Relaxed structures from a DFT study of gaseous Re(OH); name: hydroxorhenium

They can include metastable forms and fragments. An ion may have rearranged or come apart. Learned potentials proposed many of the starting structures.

The neutral form of Re(OH) (1 H, 1 O and 1 Re atoms, quintet), relaxed in ωB97X-D3(BJ):
3
pbc="F F F"
Re -0.647 0.429 -1.182
O 0.012 0.151 0.546
H 0.635 -0.58 0.636

The cation of Re(OH) (1 H, 1 O and 1 Re atoms, charge +1, sextet), relaxed in ωB97X-D3(BJ):
3
pbc="F F F"
Re -0.682 0.451 -1.188
O 0.011 0.109 0.476
H 0.671 -0.56 0.712

The anion of Re(OH) (1 H, 1 O and 1 Re atoms, charge -1, sextet), relaxed in ωB97X-D3(BJ):
3
pbc="F F F"
Re 0.133 0.898 -1.222
O 0.078 -0.596 0.176
H -0.211 -0.302 1.046
